Relaxed structures: Ba4Au3Zn

One point defect at a time was put into Ba4Au3Zn: Zn vacancy; Au-on-Zn antisite. The perfect cell has 32 atoms. Its lattice was held, and the atoms relaxed.

A neutral Zn vacancy in Ba4Au3Zn (Pmm2), 32-atom cell, relaxed in r2SCAN:
{"group": "Fmm2", "cell": {"a": 9.799, "b": 18.203, "c": 24.558}, "sites": [["Au", "8b", 0.25, 0.25, 0.2241], ["Au", "8c", 0, 0.1251, 0.4049], ["Au", "8c", 0, 0.1256, 0.9066], ["Au", "8d", 0.2305, 0, 0.7319], ["Au", "16e", 0.2498, 0.1251, 0.4838], ["Ba", "4a", 0, 0, 0.0082], ["Ba", "4a", 0, 0, 0.5111], ["Ba", "8b", 0.25, 0.25, 0.3766], ["Ba", "8c", 0, 0.1193, 0.2639], ["Ba", "8c", 0, 0.1275, 0.7668], ["Ba", "8c", 0, 0.2497, 0.5114], ["Ba", "8d", 0.25, 0, 0.8776], ["Ba", "16e", 0.2489, 0.1237, 0.6265], ["Zn", "4a", 0, 0, 0.6645], ["Zn", "8c", 0, 0.2491, 0.1661]]}

A neutral Zn vacancy in Ba4Au3Zn (Pmm2), 32-atom cell, relaxed in PBEsol:
{"group": "Fmm2", "cell": {"a": 9.59, "b": 17.933, "c": 24.099}, "sites": [["Au", "8b", 0.25, 0.25, 0.2762], ["Au", "8c", 0, 0.125, 0.0933], ["Au", "8c", 0, 0.1256, 0.5919], ["Au", "8d", 0.2333, 0, 0.7691], ["Au", "16e", 0.2498, 0.1251, 0.0176], ["Ba", "4a", 0, 0, 0.491], ["Ba", "4a", 0, 0, 0.9881], ["Ba", "8b", 0.25, 0.25, 0.124], ["Ba", "8c", 0, 0.1196, 0.2353], ["Ba", "8c", 0, 0.127, 0.7327], ["Ba", "8c", 0, 0.2493, 0.9879], ["Ba", "8d", 0.2499, 0, 0.623], ["Ba", "16e", 0.2498, 0.1238, 0.3741], ["Zn", "4a", 0, 0, 0.8355], ["Zn", "8c", 0, 0.25, 0.3337]]}

A neutral Au-on-Zn antisite in Ba4Au3Zn (Pmm2), 32-atom cell, relaxed in r2SCAN:
{"group": "Fmm2", "cell": {"a": 9.799, "b": 18.203, "c": 24.558}, "sites": [["Au", "4a", 0, 0, 0.1551], ["Au", "8b", 0.25, 0.25, 0.223], ["Au", "8c", 0, 0.125, 0.4057], ["Au", "8c", 0, 0.126, 0.9079], ["Au", "8d", 0.2333, 0, 0.7309], ["Au", "16e", 0.2492, 0.1254, 0.9835], ["Ba", "4a", 0, 0, 0.0126], ["Ba", "4a", 0, 0, 0.5112], ["Ba", "8b", 0.25, 0.25, 0.377], ["Ba", "8c", 0, 0.1197, 0.2639], ["Ba", "8c", 0, 0.1264, 0.7676], ["Ba", "8c", 0, 0.2485, 0.512], ["Ba", "8d", 0.249, 0, 0.8781], ["Ba", "16e", 0.2468, 0.1224, 0.1263], ["Zn", "4a", 0, 0, 0.6663], ["Zn", "8c", 0, 0.2489, 0.6674]]}

A neutral Au-on-Zn antisite in Ba4Au3Zn (Pmm2), 32-atom cell, relaxed in PBEsol:
{"group": "Fmm2", "cell": {"a": 9.59, "b": 17.933, "c": 24.099}, "sites": [["Au", "4a", 0, 0, 0.3419], ["Au", "8b", 0.25, 0.25, 0.2768], ["Au", "8c", 0, 0.125, 0.0924], ["Au", "8c", 0, 0.1258, 0.5909], ["Au", "8d", 0.2376, 0, 0.7707], ["Au", "16e", 0.2496, 0.1254, 0.5179], ["Ba", "4a", 0, 0, 0.4867], ["Ba", "4a", 0, 0, 0.988], ["Ba", "8b", 0.25, 0.25, 0.1237], ["Ba", "8c", 0, 0.1208, 0.2351], ["Ba", "8c", 0, 0.1255, 0.732], ["Ba", "8c", 0, 0.2487, 0.9874], ["Ba", "8d", 0.2492, 0, 0.6227], ["Ba", "16e", 0.246, 0.1226, 0.3744], ["Zn", "4a", 0, 0, 0.8338], ["Zn", "8c", 0, 0.2483, 0.8328]]}

A neutral Au-on-Zn antisite in Ba4Au3Zn (Pmm2), 32-atom cell, relaxed in r2SCAN+SOC:
{"group": "Fmm2", "cell": {"a": 9.728, "b": 18.236, "c": 24.448}, "sites": [["Au", "4a", 0, 0, 0.3441], ["Au", "8b", 0.25, 0.25, 0.2775], ["Au", "8c", 0, 0.1249, 0.0937], ["Au", "8c", 0, 0.1262, 0.5913], ["Au", "8d", 0.2334, 0, 0.7698], ["Au", "16e", 0.2491, 0.1254, 0.5174], ["Ba", "4a", 0, 0, 0.4875], ["Ba", "4a", 0, 0, 0.9894], ["Ba", "8b", 0.25, 0.25, 0.1232], ["Ba", "8c", 0, 0.1193, 0.2357], ["Ba", "8c", 0, 0.1262, 0.7314], ["Ba", "8c", 0, 0.2483, 0.9884], ["Ba", "8d", 0.2488, 0, 0.6219], ["Ba", "16e", 0.246, 0.1222, 0.3741], ["Zn", "4a", 0, 0, 0.8324], ["Zn", "8c", 0, 0.2487, 0.8315]]}
